Relaxed surfaces of Ca7Ni13 (P-6m2)

Miller indices refer to the conventional cell with roughly a = 5.0 Å, c = 14.6 Å. A slab's termination, or an adsorbate's site, needn't be the most stable one. Unless it was free, the lattice is the bulk crystal's, which may come from another functional.

A (0001) slab (14 Ca and 26 Ni atoms, net moment 7 μB), relaxed in r2SCAN:
40
Lattice="5.0032 0 0 0 8.6658 0 0 0 29.5721" pbc="T T F"
Ca 0 1.676 8.126
Ca 2.502 7.413 8.123
Ca 2.502 4.145 8.891
Ni 0 5.732 8.852
Ni 2.502 1.337 8.978
Ni 0 4.21 10.636
Ni 1.248 2.156 10.743
Ni 3.755 2.156 10.743
Ni 1.298 6.344 10.665
Ni 3.706 6.344 10.665
Ni 2.502 8.506 10.735
Ca 0 8.566 11.775
Ca 2.502 4.237 12.179
Ni 2.502 7.097 12.734
Ni 0 2.804 12.767
Ca 2.502 1.296 13.243
Ca 0 5.719 13.232
Ni 0 1.346 14.757
Ni 1.248 3.506 14.814
Ni 3.756 3.506 14.814
Ni 2.502 5.679 14.815
Ni 1.254 7.839 14.758
Ni 3.749 7.839 14.758
Ca 2.502 1.386 16.341
Ca 0 5.629 16.329
Ni 0 2.764 16.838
Ni 2.502 7.137 16.805
Ca 0 8.569 17.393
Ca 2.502 4.233 17.797
Ni 0 4.173 18.837
Ni 1.253 6.489 18.829
Ni 3.75 6.489 18.829
Ni 1.204 2.011 18.908
Ni 3.799 2.011 18.908
Ni 2.502 8.543 18.936
Ni 0 5.67 20.594
Ni 2.502 1.399 20.72
Ca 0 8.478 20.681
Ca 0 3.08 21.449
Ca 2.502 6.009 21.446

A (0001) slab (7 Ca and 13 Ni atoms, net moment 3.5 μB), relaxed in r2SCAN with the first 8 atoms held:
20
Lattice="5.0032 0 0 -2.5016 4.3329 0 0 0 28.4097" pbc="T T F"
Ca 0 0 12.2
Ni 0 2.889 12.707
Ca 2.502 1.444 13.221
Ni 0 1.469 14.786
Ni -1.229 3.598 14.786
Ni 1.229 3.598 14.786
Ca 2.502 1.444 16.351
Ni 0 2.889 16.865
Ca 0 2.889 7.593
Ni 2.502 1.444 8.761
Ca 0 0 9.128
Ni -1.226 2.181 10.629
Ni 1.226 2.181 10.629
Ni 0 4.304 10.629
Ca 0 0 17.478
Ni -1.225 2.182 18.927
Ni 1.225 2.182 18.927
Ni 0 4.303 18.927
Ni 2.502 1.444 20.69
Ca 0 0 20.802

A (10-10) slab (21 Ca and 39 Ni atoms, net moment 11.2 μB), relaxed in r2SCAN with the first 26 atoms held:
60
Lattice="5.0032 0 0 0 14.5521 0 0 0 28.0451" pbc="T T F"
Ca 2.502 1.672 11.843
Ca 2.502 4.69 11.843
Ca 2.502 9.862 11.843
Ca 2.502 12.88 11.843
Ni 0 3.105 11.869
Ni 0 11.447 11.869
Ni 1.229 7.276 12.578
Ni 3.774 7.276 12.578
Ca 0 0 13.287
Ni 0 5.197 13.287
Ni 0 9.355 13.287
Ni 1.228 3.105 13.996
Ni 3.775 3.105 13.996
Ni 1.228 11.447 13.996
Ni 3.775 11.447 13.996
Ni 2.502 1.162 14.731
Ca 2.502 5.711 14.731
Ni 0 7.276 14.706
Ca 2.502 8.841 14.731
Ni 2.502 13.39 14.731
Ca 0 1.672 16.176
Ni 2.502 3.105 16.202
Ca 0 4.69 16.176
Ca 0 9.862 16.176
Ni 2.502 11.447 16.202
Ca 0 12.88 16.176
Ca 0 4.625 7.292
Ca 0 9.977 7.493
Ni 2.502 3.172 7.78
Ni 1.285 7.301 8.368
Ni 3.718 7.301 8.368
Ca 2.502 0.153 8.818
Ni 2.502 5.205 8.906
Ni 2.502 9.355 8.979
Ni 1.23 3.079 9.674
Ni 3.773 3.079 9.674
Ni 1.277 11.421 9.703
Ni 3.726 11.421 9.703
Ni 0 1.135 10.412
Ca 0 5.692 10.352
Ni 2.502 7.275 10.43
Ca 0 8.841 10.404
Ni 0 13.358 10.357
Ni 1.223 7.285 16.931
Ni 3.78 7.285 16.931
Ni 2.502 5.186 17.73
Ni 2.502 9.371 17.708
Ca 2.502 0.012 17.751
Ni 1.268 3.115 18.242
Ni 3.735 3.115 18.242
Ni 1.294 11.472 18.283
Ni 3.709 11.472 18.283
Ni 2.502 7.263 18.859
Ni 0 1.278 19.036
Ni 0 13.513 18.976
Ca 0 5.456 19.37
Ca 0 8.993 19.4
Ni 0 11.645 20.226
Ca 2.502 2.186 20.47
Ca 2.502 12.603 20.681

A (10-11) slab (21 Ca and 39 Ni atoms, net moment 10.9 μB), relaxed in r2SCAN with the first 23 atoms held:
60
Lattice="5.0032 0 0 2.5016 15.1835 0 0 0 28.1788" pbc="T T F"
Ni 2.502 6.156 11.854
Ni 5.003 1.732 12.097
Ca 5.003 7.649 12.324
Ni 3.73 10.357 12.363
Ni 6.277 10.357 12.363
Ca 2.502 3.259 12.524
Ca 2.502 13.535 12.57
Ni 5.003 12.009 13.622
Ni 1.229 5.527 13.966
Ni 3.774 5.527 13.966
Ca 2.502 8.215 14
Ni 1.228 1.125 14.135
Ni 3.775 1.125 14.135
Ni 5.003 3.333 14.053
Ni 5.003 14.237 14.286
Ni 5.003 9.727 14.478
Ca 2.502 11.108 14.861
Ni 5.003 7.317 15.239
Ca 2.502 3.413 15.584
Ca 2.502 14.313 15.815
Ni 5.003 4.92 16.007
Ni 2.502 0.495 16.25
Ca 2.502 6.413 16.477
Ca 5.003 1.795 7.351
Ni 2.502 3.018 8.107
Ca 5.003 5.054 8.088
Ca 5.003 14.974 8.523
Ca 5.003 9.257 9.369
Ni 2.502 13.272 9.713
Ni 2.502 4.638 9.809
Ni 1.298 6.779 9.935
Ni 3.706 6.779 9.935
Ni 1.244 2.387 9.953
Ni 3.759 2.387 9.953
Ni 5.003 0.346 10.105
Ni 2.502 11.015 10.456
Ca 5.003 12.242 10.693
Ni 2.502 8.639 10.985
Ca 5.003 4.636 11.338
Ca 2.502 0.343 11.692
Ni 3.81 9.151 16.555
Ni 6.196 9.151 16.555
Ca 5.003 2 16.78
Ca 5.003 12.358 16.879
Ni 2.502 10.763 17.75
Ni 1.219 4.249 18.134
Ni 3.784 4.249 18.134
Ca 5.003 7.015 18.167
Ni 3.809 14.983 18.206
Ni 6.198 14.983 18.206
Ni 2.502 1.961 18.314
Ni 2.502 13.008 18.27
Ni 2.502 8.539 18.565
Ni 2.502 5.948 19.402
Ca 5.003 10.143 19.401
Ca 5.003 1.65 20.012
Ni 2.502 3.617 19.956
Ni 1.288 7.701 20.44
Ni 3.715 7.701 20.44
Ca 5.003 5.131 20.886

A (10-13) slab (28 Ca and 52 Ni atoms, net moment 13.7 μB), relaxed in r2SCAN with the first 28 atoms held:
80
Lattice="5.0032 0 0 2.5016 19.5123 0 0 0 27.7861" pbc="T T F"
Ni 2.502 3.519 11.564
Ni 2.502 6.014 11.89
Ca 5.003 12.777 12.121
Ni 2.502 8.52 12.227
Ca 2.502 14.986 12.158
Ni 5.003 0.028 12.352
Ni 2.502 10.948 12.424
Ca 5.003 4.669 12.625
Ni 5.003 16.037 13.132
Ni 1.229 2.051 13.208
Ni 3.774 2.051 13.208
Ca 5.003 9.606 13.162
Ni 1.274 7.103 13.813
Ni 3.73 7.103 13.813
Ca 5.003 18.961 13.772
Ni 2.502 12.682 13.973
Ca 2.502 17.237 14.169
Ca 2.502 4.468 14.383
Ni 3.775 14.62 14.718
Ni 6.231 14.62 14.718
Ni 5.003 0.632 14.796
Ni 5.003 3.128 15.122
Ca 2.502 9.891 15.353
Ca 5.003 12.1 15.389
Ni 5.003 5.633 15.458
Ni 5.003 16.653 15.584
Ni 5.003 8.062 15.656
Ca 2.502 1.783 15.857
Ca 5.003 3.684 7.588
Ni 2.502 18.799 7.625
Ca 2.502 10.253 7.653
Ni 1.256 1.09 8.441
Ni 3.747 1.09 8.441
Ca 5.003 17.986 8.482
Ni 5.003 6.479 8.64
Ni 5.003 8.93 8.771
Ca 2.502 15.855 8.981
Ca 2.502 7.314 9.068
Ni 2.502 2.999 9.174
Ni 5.003 11.357 9.153
Ni 5.003 13.729 9.415
Ca 2.502 12.458 9.926
Ni 2.502 18.978 9.908
Ni 1.272 4.934 9.98
Ni 3.731 4.934 9.98
Ni 1.293 9.938 10.547
Ni 3.711 9.938 10.547
Ca 5.003 2.4 10.57
Ni 5.003 15.626 10.713
Ca 2.502 0.575 10.93
Ca 5.003 7.379 11.159
Ni 3.74 17.516 11.406
Ni 6.267 17.516 11.406
Ni 2.502 13.166 16.315
Ca 2.502 6.816 16.43
Ni 3.756 18.662 16.491
Ni 6.251 18.662 16.491
Ca 2.502 16.146 17.023
Ni 1.199 4.213 17.058
Ni 3.804 4.213 17.058
Ni 5.003 9.791 17.117
Ca 5.003 14.32 17.363
Ca 5.003 1.531 17.667
Ni 3.709 11.74 17.88
Ni 6.297 11.74 17.88
Ni 5.003 17.239 18.099
Ni 2.502 0.136 18.378
Ca 5.003 7 18.501
Ni 2.502 2.812 18.601
Ni 2.502 13.701 18.713
Ni 2.502 5.195 18.76
Ni 5.003 10.353 19.293
Ca 2.502 9.586 19.394
Ni 3.766 15.599 19.451
Ni 6.241 15.599 19.451
Ca 2.502 18.261 19.671
Ni 1.292 1.329 20.036
Ni 3.711 1.329 20.036
Ca 5.003 3.88 19.971
Ca 5.003 12.983 20.304
